Relaxed structures: Pnma PtGe(001) on Fm-3m LiCl(100)

3 cells of PtGe(001) on 5 of LiCl(100), with [010] along [011]; the film is strained by +4.0% and −3.2% in the plane and −0.3% along its normal. The learned potential PET-MAD placed the film on the substrate, for up to three pairs of terminations. DFT then relaxed up to 6 Å on each side of the interface, with the rest of the substrate held and the rest of the film rigid, and the same atoms of each slab alone.

The interface (40 Cl, 24 Ge, 40 Li and 24 Pt atoms), relaxed in r2SCAN+rVV10:
128
Lattice="3.5939 0 0 0 17.9696 0 0 0 44.8" pbc="T T F"
Cl 0.003 3.591 6.696
Cl 0.003 7.185 6.696
Cl 0.003 10.779 6.696
Cl 0.003 14.373 6.696
Cl 0.003 17.967 6.696
Li 1.8 1.8 6.872
Li 1.8 5.394 6.872
Li 1.8 8.988 6.872
Li 1.8 12.582 6.872
Li 1.8 16.176 6.872
Li 0.009 0.006 9.237
Li 0.009 3.6 9.237
Li 0.009 7.194 9.237
Li 0.009 10.788 9.237
Li 0.009 14.382 9.237
Cl 1.797 1.794 9.303
Cl 1.797 5.388 9.303
Cl 1.797 8.982 9.303
Cl 1.797 12.576 9.303
Cl 1.797 16.17 9.303
Cl 0 0 11.821
Li 1.797 1.797 11.821
Cl 0 3.594 11.821
Li 1.797 5.391 11.821
Cl 0 7.188 11.821
Li 1.797 8.985 11.821
Cl 0 10.782 11.821
Li 1.797 12.579 11.821
Cl 0 14.376 11.821
Li 1.797 16.173 11.821
Li 0 0 14.363
Cl 1.797 1.797 14.363
Li 0 3.594 14.363
Cl 1.797 5.391 14.363
Li 0 7.188 14.363
Cl 1.797 8.985 14.363
Li 0 10.782 14.363
Cl 1.797 12.579 14.363
Li 0 14.376 14.363
Cl 1.797 16.173 14.363
Cl 0 0 16.904
Li 1.797 1.797 16.904
Cl 0 3.594 16.904
Li 1.797 5.391 16.904
Cl 0 7.188 16.904
Li 1.797 8.985 16.904
Cl 0 10.782 16.904
Li 1.797 12.579 16.904
Cl 0 14.376 16.904
Li 1.797 16.173 16.904
Li 0 0 19.445
Cl 1.797 1.797 19.445
Li 0 3.594 19.445
Cl 1.797 5.391 19.445
Li 0 7.188 19.445
Cl 1.797 8.985 19.445
Li 0 10.782 19.445
Cl 1.797 12.579 19.445
Li 0 14.376 19.445
Cl 1.797 16.173 19.445
Cl 3.59 3.59 21.944
Li 1.793 5.415 21.949
Li 1.796 1.797 22.005
Cl 3.592 7.242 21.952
Li 1.8 9.003 21.963
Cl 0.005 10.792 21.981
Li 1.803 12.598 22.002
Cl 0.006 14.389 21.977
Li 1.803 16.172 21.955
Cl 0.003 17.951 22.002
Li 3.585 3.613 24.381
Cl 1.78 5.462 24.388
Li 3.588 7.191 24.436
Li 0.01 10.866 24.435
Li 3.593 0.094 24.506
Cl 1.792 1.805 24.521
Cl 1.805 12.601 24.518
Li 0.012 14.303 24.476
Cl 1.804 9.015 24.591
Cl 1.81 16.13 24.567
Ge 1.887 3.965 27.271
Ge 1.878 10.009 27.371
Ge 1.877 16.151 27.385
Pt 0.083 11.748 27.998
Pt 0.083 17.893 28.031
Pt 0.082 5.72 28.134
Pt 0.079 14.831 28.515
Pt 0.09 2.914 28.626
Pt 0.08 8.771 28.575
Ge 1.878 13.027 29.13
Ge 1.881 1.093 29.206
Ge 1.879 7.008 29.197
Ge 0.082 10.641 30.269
Ge 0.082 16.631 30.255
Ge 0.083 4.663 30.381
Pt 1.876 14.78 30.931
Pt 1.884 2.827 30.997
Pt 1.878 8.811 30.956
Pt 1.88 11.797 31.587
Pt 1.88 17.768 31.584
Pt 1.88 5.852 31.651
Ge 0.085 1.663 32.302
Ge 0.081 7.691 32.312
Ge 0.08 13.657 32.285
Ge 1.878 3.969 33.304
Ge 1.878 9.959 33.304
Ge 1.878 15.949 33.304
Pt 0.085 5.839 33.991
Pt 0.085 11.829 33.991
Pt 0.085 17.819 33.991
Pt 0.077 2.866 34.645
Pt 0.077 8.855 34.645
Pt 0.077 14.845 34.645
Ge 1.881 1 35.315
Ge 1.881 6.99 35.315
Ge 1.881 12.98 35.315
Ge 0.081 4.682 36.408
Ge 0.081 10.672 36.408
Ge 0.081 16.662 36.408
Pt 1.872 2.863 36.964
Pt 1.872 8.853 36.964
Pt 1.872 14.843 36.964
Pt 1.875 5.929 37.589
Pt 1.875 11.919 37.589
Pt 1.875 17.909 37.589
Ge 0.081 1.664 38.254
Ge 0.081 7.654 38.254
Ge 0.081 13.644 38.254

The strained slab of Pnma PtGe(001) alone (24 Ge and 24 Pt atoms), relaxed in r2SCAN+rVV10:
48
Lattice="3.5939 0 0 0 17.9696 0 0 0 24" pbc="T T F"
Ge 1.877 4.037 6.332
Ge 1.878 10.026 6.324
Ge 1.876 15.998 6.328
Pt 0.083 5.801 7.311
Pt 0.082 11.775 7.318
Pt 0.084 17.745 7.313
Pt 0.079 2.974 7.748
Pt 0.08 8.967 7.737
Pt 0.078 14.932 7.742
Ge 1.879 1.163 8.244
Ge 1.879 7.158 8.26
Ge 1.878 13.135 8.275
Ge 0.083 4.712 9.509
Ge 0.082 10.694 9.519
Ge 0.082 16.681 9.511
Pt 1.877 2.827 10.141
Pt 1.877 8.824 10.144
Pt 1.876 14.818 10.146
Pt 1.881 5.838 10.825
Pt 1.881 11.835 10.828
Pt 1.881 17.819 10.825
Ge 0.081 1.696 11.477
Ge 0.081 7.685 11.478
Ge 0.08 13.679 11.481
Ge 1.878 3.99 12.497
Ge 1.878 9.98 12.497
Ge 1.878 15.97 12.497
Pt 0.085 5.861 13.183
Pt 0.085 11.851 13.183
Pt 0.085 17.841 13.183
Pt 0.077 2.887 13.838
Pt 0.077 8.877 13.838
Pt 0.077 14.867 13.838
Ge 1.881 1.022 14.508
Ge 1.881 7.012 14.508
Ge 1.881 13.002 14.508
Ge 0.08 4.704 15.601
Ge 0.08 10.694 15.601
Ge 0.08 16.683 15.601
Pt 1.872 2.885 16.156
Pt 1.872 8.874 16.156
Pt 1.872 14.864 16.156
Pt 1.875 5.95 16.782
Pt 1.875 11.94 16.782
Pt 1.875 17.93 16.782
Ge 0.081 1.686 17.447
Ge 0.081 7.676 17.447
Ge 0.081 13.665 17.447
